Relaxed surfaces of SnIrLa3 (Pnma)

Miller indices refer to the conventional cell with roughly a = 7.9 Å, b = 10.8 Å, c = 7.4 Å. A slab's termination, or an adsorbate's site, needn't be the most stable one. Unless it was free, the lattice is the bulk crystal's, which may come from another functional.

A (010) slab (4 Ir, 12 La and 4 Sn atoms), relaxed in r2SCAN with the first 10 atoms held:
20
Lattice="7.4472 0 0 0 8.1014 0 0 0 24.3969" pbc="T T F"
Sn 7.216 0.639 11.069
La 0.688 3.852 11.069
Sn 3.955 4.69 11.069
La 3.036 7.902 11.069
La 5.099 2.527 13.327
La 6.072 6.578 13.327
Ir 3.724 0 13.823
Ir 0 4.051 13.823
La 1.376 1.524 14.319
La 2.348 5.574 14.319
La 1.289 1.5 8.006
La 2.435 5.551 8.006
Ir 3.574 0.026 8.403
Ir 0.149 4.077 8.403
La 5.148 2.462 8.832
La 6.022 6.513 8.832
Sn 3.684 3.39 16.294
Sn 0.04 7.44 16.294
La 4.3 0.163 16.551
La 6.871 4.214 16.551

A (100) slab (8 Ir, 24 La and 8 Sn atoms), relaxed in r2SCAN:
40
Lattice="7.4472 0 0 0 11.0149 0 0 0 30.8394" pbc="T T F"
La 6.236 5.613 8.247
La 6.236 10.91 8.247
La 3.186 8.261 9.092
Ir 3.783 5.613 9.168
Ir 3.783 10.909 9.168
La 3.764 2.754 9.347
Sn 7.087 2.754 9.742
Sn 7.221 8.261 9.987
La 1.522 0.292 10.949
La 1.522 5.215 10.949
La 5.173 5.844 11.831
La 5.173 10.679 11.831
Sn 3.446 2.754 12.717
La 0.64 8.261 13.272
La 6.872 2.754 13.392
Ir 0.061 5.533 13.437
Ir 0.061 10.989 13.437
Sn 3.944 8.261 13.953
La 2.372 0.47 14.899
La 2.372 5.038 14.899
La 6.096 5.977 15.941
La 6.096 10.545 15.941
Sn 0.221 2.754 16.887
Ir 3.785 0.026 17.403
Ir 3.785 5.482 17.403
La 3.149 8.261 17.447
La 4.363 2.754 17.568
Sn 7.17 8.261 18.123
La 1.449 0.336 19.008
La 1.449 5.171 19.008
La 5.245 5.8 19.89
La 5.245 10.723 19.89
Sn 3.498 2.754 20.853
Sn 3.364 8.261 21.097
La 0.04 8.261 21.492
Ir 0.06 0.106 21.671
La 6.91 2.754 21.747
Ir 0.06 5.402 21.671
La 2.512 0.105 22.592
La 2.512 5.402 22.592

A (101) slab (8 Ir, 24 La and 8 Sn atoms), relaxed in r2SCAN with the first 20 atoms held:
40
Lattice="11.0042 0 0 0 11.0149 0 0 0 25.1644" pbc="T T F"
Sn 0.148 8.261 10.656
Sn 5.337 8.261 10.997
La 9.414 0.496 11.24
La 9.414 5.012 11.24
La 2.515 6.003 11.277
La 2.515 10.519 11.277
Sn 6.591 2.754 11.521
Sn 0.776 2.754 11.862
La 6.155 6.003 13.303
La 6.155 10.519 13.303
La 3.763 2.754 13.359
La 9.559 8.261 13.628
Ir 3.444 0 14
Ir 8.946 0 14
Ir 3.444 5.507 14
Ir 8.946 5.507 14
La 8.334 2.754 14.372
La 3.125 8.261 14.641
La 0.734 0.496 14.698
La 0.734 5.012 14.698
La 0.24 6.161 7.979
La 0.24 10.361 7.979
La 3.551 8.261 8.212
La 8.894 2.754 8.263
Ir 8.576 0.055 8.593
Ir 2.914 5.527 8.612
Ir 8.576 5.452 8.593
Ir 2.914 10.995 8.612
La 2.193 2.754 8.896
La 5.768 0.429 9.222
La 5.768 5.079 9.222
La 8.147 8.261 9.157
Sn 6.141 8.261 16.052
Sn 0.215 8.261 16.359
La 4.182 0.498 16.742
Sn 1.85 2.754 16.689
La 4.182 5.009 16.742
La 8.459 6.045 16.661
La 8.459 10.477 16.661
Sn 6.455 2.754 16.879

A (201) slab (12 Ir, 36 La and 12 Sn atoms), relaxed in r2SCAN with the first 22 atoms held:
60
Lattice="11.0149 0 0 0 16.9551 0 0 0 26.018" pbc="T T F"
Sn 8.261 3.18 11.081
La 8.261 10.449 11.378
Ir 0 11.149 11.532
Ir 5.507 11.149 11.532
La 2.754 11.848 11.686
Sn 2.754 2.162 11.983
Sn 8.261 14.522 12.639
La 0.496 16.356 12.63
La 5.012 16.356 12.63
La 2.754 5.433 12.808
La 0.496 8.733 13.095
La 5.012 8.733 13.095
Ir 0 5.942 13.311
Ir 5.507 5.942 13.311
La 6.003 3.151 13.528
La 10.519 3.151 13.528
La 8.261 6.451 13.815
La 6.003 12.483 13.993
La 10.519 12.483 13.993
Sn 2.754 14.318 13.983
Sn 8.261 9.722 14.64
La 8.261 0.036 14.937
La 8.261 4.708 8.021
Ir 0.16 4.488 8.241
Ir 5.347 4.488 8.241
La 2.754 5.205 8.212
Sn 2.754 12.489 8.56
La 0.484 9.855 9.19
La 5.024 9.855 9.19
La 2.754 15.747 9.2
Sn 8.261 7.956 9.291
La 0.313 2.18 9.636
La 5.194 2.18 9.636
La 5.909 13.621 9.831
La 10.613 13.621 9.831
Ir 0.065 16.262 9.828
Ir 5.442 16.262 9.828
La 8.261 16.859 10.32
Sn 2.754 7.791 10.408
La 5.898 5.971 10.452
La 10.624 5.971 10.452
La 2.754 1.125 15.141
Ir 0 0.586 15.171
Ir 5.507 0.586 15.171
Sn 2.754 8.672 15.721
Sn 8.261 4.006 16.072
La 0.487 5.985 16.101
La 5.02 5.985 16.101
La 2.754 11.986 16.36
Sn 2.754 3.848 16.825
La 5.855 9.807 16.877
La 10.667 9.807 16.877
Ir 5.592 12.438 16.859
Ir 10.931 12.438 16.859
La 0.356 15.151 16.87
La 5.152 15.151 16.87
La 5.991 2.031 17.391
La 10.531 2.031 17.391
La 8.261 13.094 17.531
Sn 8.261 16.348 18.087

A (121) slab (12 Ir, 36 La and 12 Sn atoms), relaxed in r2SCAN:
60
Lattice="11.0042 0 0 -0.9244 15.5424 0 0 0 27.8236" pbc="T T F"
La 8.105 15.527 8.141
La 7.762 12.063 8.517
La 9.186 4.715 8.689
La 2.357 14.737 9.2
La 6.122 2.296 9.389
Ir 8.93 2.135 9.735
Sn 5.544 14.165 9.841
Ir 8.342 9.918 9.861
Sn -0.769 13.805 9.856
La 0.271 10.59 10.011
Ir 3.552 1.677 10.127
La 5.719 8.818 10.068
Ir 3.101 9.806 10.148
La 0.734 2.029 10.444
Sn 6.48 5.565 10.409
Sn 0.529 5.477 10.721
La 3.514 4.257 11.506
La 9.174 7.604 11.538
La 3.9 11.9 11.649
La 7.802 15.481 11.845
La 2.477 8.154 12.186
La 8.067 11.409 12.242
La 8.632 3.709 12.292
La 4.536 0.458 12.552
La 0.251 13.801 12.993
Sn -0.057 10.111 13.325
La 6.086 6.602 13.701
Sn 1.347 1.911 13.868
Ir 3.444 5.907 13.912
Ir 8.946 5.907 13.912
Ir 2.982 13.679 13.912
Ir 8.484 13.679 13.912
Sn 5.541 9.904 13.956
La 0.802 5.213 14.122
Sn 6.945 1.704 14.498
La 5.714 13.556 14.831
La 2.352 11.357 15.272
La 9.261 8.105 15.532
La 9.826 0.405 15.581
La 4.412 3.66 15.637
La 9.166 11.876 15.978
La 2.065 15.457 16.175
La 8.719 4.211 16.286
La 3.375 7.558 16.318
Sn 6.359 6.338 17.103
Sn 0.408 6.25 17.415
La 6.155 9.786 17.38
Ir 3.788 2.008 17.676
Ir 3.337 10.138 17.697
La 6.617 1.225 17.813
La 1.17 2.996 17.755
Ir 9.551 1.897 17.962
Sn 0.42 13.192 17.983
Sn 6.734 13.552 17.968
Ir 8.963 9.679 18.088
La 0.767 9.518 18.435
La 3.607 12.62 18.624
La 8.707 7.099 19.134
La 9.207 15.294 19.306
La 8.864 11.83 19.682

A (011) slab (8 Ir, 24 La and 8 Sn atoms), relaxed in r2SCAN:
40
Lattice="8.1014 0 0 0 13.2962 0 0 0 27.9789" pbc="T T F"
Ir 3.856 4.483 7.891
La 4.337 6.788 8.921
La 1.586 4.198 9.216
La 2.552 10.816 9.34
La 7.994 0.045 9.417
La 5.54 3.416 9.736
Sn 7.423 6.532 9.88
La 6.493 10.159 9.938
Sn 4.787 13.099 9.925
Ir 8.094 2.333 10.748
Ir 4.079 9.109 10.729
La 1.549 7.978 11.719
La 2.56 1.351 11.802
Sn 3.478 4.741 12.2
Sn 0.597 11.45 12.16
La 5.521 7.372 12.592
La 6.554 0.826 12.699
La 0.12 4.428 12.823
La 3.888 11.074 12.963
Ir 8.082 7.036 13.937
Ir 4.031 0.395 14.042
La 7.939 9.653 15.015
La 4.171 3.003 15.155
La 2.503 6.605 15.28
La 1.47 0.058 15.387
Sn 7.529 2.689 15.779
Sn 4.647 9.277 15.819
La 6.611 6.08 16.177
La 5.599 12.749 16.26
Ir 4.043 5.098 17.23
Ir 0.028 11.618 17.249
La 2.442 10.568 18.041
Sn 3.373 0.899 18.099
Sn 0.737 7.628 18.054
La 1.489 4.015 18.243
La 3.944 7.386 18.561
La 6.602 9.911 18.639
La 5.636 3.232 18.763
La 0.286 0.643 19.058
Ir 7.907 2.947 20.087

A (301) slab (20 Ir, 60 La and 20 Sn atoms), relaxed in r2SCAN with the first 40 atoms held:
100
Lattice="11.0149 0 0 0 23.765 0 0 0 29.1282" pbc="T T F"
Sn 2.754 20.568 12.897
La 0.496 3.466 13.013
La 5.012 3.466 13.013
Sn 2.754 9.12 13.055
La 2.754 0.16 13.223
La 6.003 7.308 13.339
La 10.519 7.308 13.339
Ir 0 0.739 13.645
Ir 5.507 0.739 13.645
La 8.261 11.907 13.597
Ir 0 12.621 13.645
Ir 5.507 12.621 13.645
La 2.754 13.336 13.692
La 0.496 17.934 13.951
La 5.012 17.934 13.951
La 8.261 1.318 14.066
Sn 8.261 16.122 14.234
La 6.003 21.777 14.277
La 10.519 21.777 14.277
Sn 8.261 4.675 14.392
Sn 2.754 3.804 15.436
La 0.496 10.467 15.551
La 5.012 10.467 15.551
Sn 2.754 16.122 15.594
La 2.754 7.161 15.762
La 6.003 14.309 15.878
La 10.519 14.309 15.878
La 8.261 18.908 16.136
Ir 0 7.74 16.183
Ir 5.507 7.74 16.183
Ir 0 19.622 16.183
Ir 5.507 19.622 16.183
La 2.754 20.337 16.231
La 0.496 1.171 16.489
La 5.012 1.171 16.489
La 8.261 8.319 16.605
La 6.003 5.013 16.815
La 10.519 5.013 16.815
Sn 8.261 23.123 16.773
Sn 8.261 11.676 16.931
Sn 2.754 6.636 8.024
La 2.754 10.03 8.055
La 0.187 13.275 8.362
La 5.321 13.275 8.362
Ir 0.071 10.6 8.522
Ir 5.437 10.6 8.522
La 5.779 7.895 8.891
La 10.744 7.895 8.891
La 8.261 10.922 8.918
La 0.48 4.029 9.068
La 5.027 4.029 9.068
Sn 8.261 14.027 9.755
Sn 8.261 2.281 9.954
Sn 2.754 13.392 10.34
Sn 2.754 2.24 10.614
La 2.754 16.797 10.695
La 0.332 20.101 10.667
La 5.175 20.101 10.667
La 6.008 0.226 10.922
La 10.514 0.226 10.922
Ir 0.007 5.796 11.011
Ir 5.501 5.796 11.011
Ir 0.105 17.55 11.043
Ir 5.403 17.55 11.043
La 8.261 5.28 11.108
La 8.261 17.773 11.238
La 2.754 6.356 11.274
La 0.407 10.869 11.449
La 5.101 10.869 11.449
Sn 8.261 9.08 11.665
Sn 8.261 21.277 11.668
La 5.929 14.826 11.881
La 10.593 14.826 11.881
Sn 2.754 23.083 17.878
Sn 2.754 10.718 18.112
La 2.754 14.123 18.228
La 0.379 17.442 18.255
La 5.129 17.442 18.255
La 5.998 21.3 18.296
La 10.524 21.3 18.296
Ir 5.561 14.816 18.647
Ir 10.962 14.816 18.647
La 8.261 2.108 18.685
Ir 5.617 2.835 18.822
Ir 10.906 2.835 18.822
La 2.754 3.112 18.75
La 0.376 8.189 18.952
La 5.132 8.189 18.952
La 8.261 15.423 19.2
Sn 8.261 6.347 19.337
La 5.816 12.016 19.309
La 10.706 12.016 19.309
Sn 8.261 18.732 19.328
Sn 2.754 6.161 20.143
La 5.736 4.671 20.646
La 10.786 4.671 20.646
Ir 5.658 9.903 21.004
Ir 10.865 9.903 21.004
La 8.261 9.257 21.126
La 2.754 9.581 21.257

A (111) slab (12 Ir, 36 La and 12 Sn atoms), relaxed in r2SCAN with the first 27 atoms held:
60
Lattice="11.0042 0 0 5.0399 12.304 0 0 0 30.5639" pbc="T T F"
La 6.155 2.02 12.12
La 13.519 6.966 12.32
Ir 3.444 1.266 12.524
Ir 8.946 1.266 12.524
La 9.414 7.87 12.728
La 0.734 0.511 12.927
La 9.559 3.897 13.418
Sn 6.591 9.766 13.986
La 6.155 6.063 14.133
La 3.125 3.445 14.325
Sn 11.78 9.614 14.291
La 9.414 11.913 14.741
Ir 3.444 6.196 14.978
Ir 8.946 6.196 14.978
La 8.479 0.48 15.215
La 3.763 8.947 15.631
Sn 6.113 2.778 15.665
La 11.738 6.329 15.823
Sn 11.301 2.626 15.97
La 8.334 8.496 16.538
La 6.155 11.881 17.029
La 8.479 4.523 17.228
Ir 8.946 11.127 17.432
Ir 14.449 11.127 17.432
La 4.374 5.427 17.637
La 11.738 10.372 17.836
La 4.519 1.454 18.326
La 14.269 10.569 8.069
La 2.992 6.095 8.882
La 11.037 8.753 9.158
Sn 11.626 12.154 9.347
Sn 5.67 11.999 9.683
La 8.082 5.727 9.834
La 9.397 1.973 9.907
Ir 13.828 8.568 9.901
Ir 8.49 8.349 10.092
La 2.687 2.729 10.281
Sn 11.254 4.964 10.661
La 5.74 8.73 10.714
La 8.711 11.23 10.826
Sn 5.097 5.065 11.12
La 13.491 10.843 11.73
Sn 12.558 7.341 18.913
La 12.12 3.516 19.226
Sn 6.704 7.198 19.223
La 9.198 1.051 19.279
Ir 9.278 3.816 19.79
La 4.392 9.579 19.766
Ir 3.954 3.686 20.058
La 8.659 10.261 20.169
Sn 1.283 0.282 20.281
La 9.758 6.507 20.563
Sn 6.343 0.09 20.768
La 6.734 3.84 20.792
La 3.516 6.166 21.313
La 3.619 1.69 21.92
La 12.1 9.379 21.967
Ir 9.422 8.574 22.2
Ir 3.933 8.593 22.269
La 6.627 8.025 22.498
